Relaxed structures from a DFT study of these cases:
- Ge in place of one Ir atom in the top plane of the Ir(111) surface
- Ge in place of one Ir atom 2.2 Å below the Ir(111) surface
- Ge in place of one Ir atom 4.4 Å below the Ir(111) surface

They can include metastable forms, forms that only their symmetry keeps from distorting, and reference structures, such as a clean host or a free molecule. Many lattices were held, and may come from another functional. Learned potentials proposed many of the starting structures, and made any amorphous part.

A slab (1 Ge and 53 Ir atoms), relaxed in rev-vdW-DF2 with the first 18 atoms held:
54
Lattice="8.1915 0 0 -4.0958 7.0941 0 0 0 24.6" pbc="T T F"
Ir 1.365 0.788 5.5
Ir 4.096 0.788 5.5
Ir 6.826 0.788 5.5
Ir 0 3.153 5.5
Ir 2.731 3.153 5.5
Ir 5.461 3.153 5.5
Ir -1.365 5.518 5.5
Ir 1.365 5.518 5.5
Ir 4.096 5.518 5.5
Ir 0 0 7.73
Ir 2.731 0 7.73
Ir 5.461 0 7.73
Ir -1.365 2.365 7.73
Ir 1.365 2.365 7.73
Ir 4.096 2.365 7.73
Ir -2.73 4.729 7.73
Ir 0 4.729 7.73
Ir 2.73 4.729 7.73
Ir 0.002 1.573 9.934
Ir 2.73 1.576 9.944
Ir 5.458 1.573 9.934
Ir 1.369 3.941 9.934
Ir 4.091 3.941 9.934
Ir -2.733 6.31 9.934
Ir 0.002 6.31 9.934
Ir 2.73 6.306 9.937
Ir -1.366 3.941 9.956
Ir 1.36 0.786 12.174
Ir 4.1 0.785 12.175
Ir 6.826 0.792 12.17
Ir -0.002 3.154 12.161
Ir 2.73 3.158 12.174
Ir 5.462 3.154 12.161
Ir -1.366 5.516 12.161
Ir 1.362 5.516 12.17
Ir 4.099 5.516 12.17
Ir 0.004 0.002 14.395
Ir 2.73 0.014 14.388
Ir 5.456 0.003 14.395
Ir -1.365 2.376 14.372
Ir 1.377 2.358 14.388
Ir 4.083 2.358 14.388
Ir -2.721 4.724 14.372
Ir -0.01 4.724 14.372
Ir 2.73 4.724 14.395
Ir -0.039 1.57 16.571
Ir 5.502 1.571 16.571
Ir -1.366 3.941 16.564
Ir 1.351 3.979 16.571
Ir 4.109 3.979 16.571
Ir -2.757 6.274 16.571
Ir 0.025 6.275 16.572
Ir 2.73 6.306 16.601
Ge 2.732 1.575 16.722

A slab (1 Ge and 53 Ir atoms), relaxed in rev-vdW-DF2 with the first 18 atoms held:
54
Lattice="8.1915 0 0 -4.0958 7.0941 0 0 0 24.6" pbc="T T F"
Ir 1.365 0.788 5.5
Ir 4.096 0.788 5.5
Ir 6.826 0.788 5.5
Ir 0 3.153 5.5
Ir 2.731 3.153 5.5
Ir 5.461 3.153 5.5
Ir -1.365 5.518 5.5
Ir 1.365 5.518 5.5
Ir 4.096 5.518 5.5
Ir 0 0 7.73
Ir 2.731 0 7.73
Ir 5.461 0 7.73
Ir -1.365 2.365 7.73
Ir 1.365 2.365 7.73
Ir 4.096 2.365 7.73
Ir -2.73 4.729 7.73
Ir 0 4.729 7.73
Ir 2.73 4.729 7.73
Ir -0.001 1.575 9.934
Ir 2.732 1.575 9.934
Ir 5.461 1.575 9.937
Ir -1.365 3.941 9.938
Ir 1.366 3.943 9.934
Ir 4.096 3.941 9.938
Ir -2.73 6.305 9.938
Ir 0.001 6.307 9.937
Ir 2.729 6.306 9.937
Ir 1.366 0.788 12.171
Ir 4.091 0.791 12.163
Ir 6.831 0.791 12.163
Ir 5.461 3.147 12.173
Ir 0.001 3.153 12.17
Ir 2.731 3.153 12.171
Ir -1.36 5.52 12.172
Ir 1.365 5.512 12.163
Ir 4.091 5.52 12.173
Ir 2.737 0.001 14.387
Ge 5.462 0 14.415
Ir 8.186 0.002 14.386
Ir 1.365 2.364 14.376
Ir 4.097 2.358 14.387
Ir 6.826 2.358 14.386
Ir -2.73 4.729 14.394
Ir 0.005 4.732 14.386
Ir 2.726 4.733 14.386
Ir -0.003 1.573 16.561
Ir 2.737 1.573 16.56
Ir 5.462 1.556 16.566
Ir -1.365 3.941 16.557
Ir 1.366 3.945 16.561
Ir 4.097 3.942 16.556
Ir -2.73 6.304 16.557
Ir 0.018 6.315 16.566
Ir 2.715 6.314 16.567

A slab (1 Ge and 53 Ir atoms), relaxed in rev-vdW-DF2 with the first 18 atoms held:
54
Lattice="8.1915 0 0 -4.0958 7.0941 0 0 0 24.6" pbc="T T F"
Ir 1.365 0.788 5.5
Ir 4.096 0.788 5.5
Ir 6.826 0.788 5.5
Ir 0 3.153 5.5
Ir 2.731 3.153 5.5
Ir 5.461 3.153 5.5
Ir -1.365 5.518 5.5
Ir 1.365 5.518 5.5
Ir 4.096 5.518 5.5
Ir 0 0 7.73
Ir 2.731 0 7.73
Ir 5.461 0 7.73
Ir -1.365 2.365 7.73
Ir 1.365 2.365 7.73
Ir 4.096 2.365 7.73
Ir -2.73 4.729 7.73
Ir 0 4.729 7.73
Ir 2.73 4.729 7.73
Ir -0.003 1.575 9.942
Ir 2.731 1.573 9.945
Ir 5.464 1.575 9.942
Ir -1.365 3.936 9.928
Ir 1.362 3.943 9.945
Ir 4.099 3.943 9.945
Ir -2.735 6.308 9.928
Ir 0.005 6.308 9.928
Ir 2.731 6.309 9.942
Ir 1.367 0.79 12.175
Ir 4.096 0.79 12.174
Ir 6.827 0.788 12.176
Ir 0.004 3.152 12.175
Ir 2.732 3.153 12.168
Ir 5.46 3.152 12.174
Ge -1.364 5.517 12.16
Ir 1.368 5.515 12.175
Ir 4.096 5.515 12.174
Ir -1.365 2.371 14.385
Ir 1.37 2.368 14.39
Ir 4.092 2.367 14.39
Ir -2.726 4.733 14.414
Ir -0.004 4.732 14.415
Ir 2.731 4.724 14.391
Ir -4.09 7.092 14.385
Ir -1.365 7.09 14.414
Ir 1.361 7.092 14.386
Ir 0.004 1.578 16.567
Ir 2.733 1.593 16.586
Ir 5.461 1.577 16.567
Ir -1.364 3.939 16.589
Ir 1.381 3.933 16.587
Ir 4.083 3.932 16.586
Ir -2.732 6.308 16.589
Ir 0.004 6.308 16.589
Ir 2.732 6.303 16.567
